Relaxed structures: Pnma Cs2S(001) on I-42d AgGaS2(110)

2 cells of Cs2S(001) on 2 of AgGaS2(110), with [100] along [1-10]; the film is strained by −3.7% and −4.2% in the plane and +3.8% along its normal. The learned potential PET-MAD placed the film on the substrate, for up to three pairs of terminations. DFT then relaxed up to 6 Å on each side of the interface, with the rest of the substrate held and the rest of the film rigid, and the same atoms of each slab alone.

The interface (22 Ag, 32 Cs, 22 Ga and 60 S atoms), relaxed in r2SCAN+rVV10:
136
Lattice="5.0131 6.375 0 -8.1069 6.375 0 0 0 57.6" pbc="T T F"
S -3.71 5.71 7.163
S 2.85 5.71 7.163
S 0.042 2.32 7.817
S -1.504 8.695 7.817
Ag -4.293 3.533 8.136
Ag 2.267 3.533 8.136
Ga -2.009 6.538 8.191
Ga 4.551 6.538 8.191
Ag -4.603 6.259 9.469
Ag 1.957 6.259 9.469
S -0.564 5.521 9.581
S -2.111 11.896 9.581
Ga -0.791 3.246 9.707
Ga -2.338 9.621 9.707
S -2.923 2.438 9.927
S -4.47 8.813 9.927
S 0.32 2.533 11.591
S -1.227 8.908 11.591
Ag -0.022 0.018 11.768
Ga 2.497 3.181 11.751
Ag -1.569 6.393 11.768
Ga 0.95 9.556 11.751
S -3.934 5.462 11.864
S 2.626 5.462 11.864
S -4.682 8.645 13.619
S 1.878 8.645 13.619
Ag -0.773 3.188 13.773
Ga -4.827 6.375 13.773
Ga 1.733 6.375 13.773
Ag -2.32 9.562 13.773
S -6.999 5.699 13.926
S -0.439 5.699 13.926
S -3.719 5.699 15.647
S 2.841 5.699 15.647
Ga 0 0 15.8
Ag -4.053 3.188 15.8
Ag 2.506 3.188 15.8
Ga -1.547 6.375 15.8
S 0.145 2.27 15.954
S -1.402 8.645 15.954
S -0.629 5.457 17.674
S -2.175 11.832 17.674
Ga -0.773 3.188 17.828
Ag -4.827 6.375 17.828
Ag 1.733 6.375 17.828
Ga -2.32 9.562 17.828
S -2.945 2.511 17.981
S -4.492 8.886 17.981
S 0.335 2.511 19.702
S -1.212 8.886 19.702
Ag 0 0 19.855
Ga -4.053 3.188 19.855
Ga 2.506 3.188 19.855
Ag -1.547 6.375 19.855
S -3.908 5.457 20.009
S 2.651 5.457 20.009
S -4.682 8.645 21.729
S 1.878 8.645 21.729
Ag -0.773 3.188 21.883
Ga -4.827 6.375 21.883
Ga 1.733 6.375 21.883
Ag -2.32 9.562 21.883
S -6.999 5.699 22.036
S -0.439 5.699 22.036
S -3.714 5.696 23.772
S 2.838 5.763 23.798
Ga 0.018 0.028 23.903
Ag -5.522 9.642 23.923
Ag 0.904 9.564 23.91
Ga -1.503 6.324 23.95
S -1.435 8.607 23.986
S 0.226 2.293 24.06
S -2.157 11.751 25.742
Ga -2.44 9.453 25.849
Ga -0.712 3.25 25.917
S -0.719 5.5 25.905
S -2.827 2.324 25.966
Ag -4.674 6.192 26.116
S -4.578 8.756 26.115
Ag 1.753 6.069 26.155
Ga -4.307 3.655 26.962
Ag 4.509 6.567 27.419
S -1.061 8.721 27.483
S 0.225 2.555 27.895
Ga -5.576 9.45 28.104
S -3.962 5.29 28.37
S 2.643 5.328 28.419
Ag -2.444 7.127 29.251
Cs 1.771 8.215 29.714
S -4.852 8.465 29.935
Cs -2.085 10.556 30.008
Cs 0.4 4.675 31.141
Cs 0.279 1.043 31.196
S -1.149 7.521 31.322
Cs -3.575 4.979 31.744
Cs -3.891 8.467 33.077
S -1.744 2.624 33.314
S -6.175 5.794 33.548
Cs -0.136 8.665 34.231
Cs 3.548 5.722 34.313
Cs 1.336 2.529 35.714
Cs -2.718 5.716 35.714
S 0.655 5.824 36.384
S -3.398 9.011 36.384
Cs -2.294 2.082 36.825
Cs -6.347 5.27 36.825
Cs 3.209 4.91 38.426
Cs -0.844 8.097 38.426
S 0.261 1.167 38.863
S -3.793 4.355 38.863
Cs -0.419 4.467 39.532
Cs -4.473 7.655 39.532
Cs 2.085 7.654 41.124
Cs -1.968 10.841 41.124
S 2.767 4.355 41.791
S -1.287 7.543 41.791
Cs 0.701 1.721 42.227
Cs -3.353 4.909 42.227
Cs 0.211 5.267 43.832
Cs -3.842 8.455 43.832
S -1.852 2.635 44.271
S -5.906 5.822 44.271
Cs 3.841 5.712 44.94
Cs -0.212 8.899 44.94
Cs 1.361 2.554 46.501
Cs -2.693 5.742 46.501
S 0.635 5.806 47.336
S -3.418 8.994 47.336
Cs -2.312 2.052 47.551
Cs -6.365 5.239 47.551
S 0.273 1.17 49.459
S -3.78 4.358 49.459
Cs 3.215 4.907 49.469
Cs -0.839 8.094 49.469
Cs -0.688 4.123 50.437
Cs -4.741 7.311 50.437

The strained slab of Pnma Cs2S(001) alone (32 Cs and 16 S atoms), relaxed in r2SCAN+rVV10:
48
Lattice="5.0131 6.375 0 -8.1069 6.375 0 0 0 33.6" pbc="T T F"
Cs 1.792 7.278 6.729
Cs -2.261 10.462 6.727
Cs 0.66 1.666 7.738
S 2.741 4.312 7.653
Cs -3.397 4.852 7.739
S -1.314 7.496 7.657
Cs 0.154 5.189 9.572
Cs -3.9 8.38 9.573
S -1.918 2.559 9.81
S -5.971 5.747 9.811
Cs 3.81 5.673 10.633
Cs -0.244 8.858 10.637
Cs 1.295 2.464 12.196
Cs -2.759 5.652 12.196
S 0.614 5.759 12.867
S -3.44 8.946 12.867
Cs -2.335 2.018 13.308
Cs -6.389 5.205 13.308
Cs 3.168 4.845 14.908
Cs -0.885 8.032 14.908
S 0.219 1.103 15.345
S -3.834 4.29 15.345
Cs -0.46 4.403 16.015
Cs -4.514 7.59 16.015
Cs 2.044 7.589 17.607
Cs -2.01 10.776 17.607
S 2.725 4.291 18.273
S -1.328 7.478 18.273
Cs 0.659 1.656 18.709
Cs -3.394 4.844 18.709
Cs 0.17 5.203 20.314
Cs -3.884 8.39 20.314
S -1.894 2.57 20.754
S -5.947 5.757 20.754
Cs 3.8 5.647 21.422
Cs -0.254 8.834 21.422
Cs 1.319 2.49 22.984
Cs -2.734 5.677 22.984
S 0.594 5.742 23.819
S -3.459 8.929 23.819
Cs -2.353 1.987 24.033
Cs -6.407 5.175 24.033
S 0.232 1.106 25.941
S -3.822 4.293 25.941
Cs 3.173 4.842 25.952
Cs -0.88 8.029 25.952
Cs -0.729 4.059 26.92
Cs -4.782 7.246 26.92
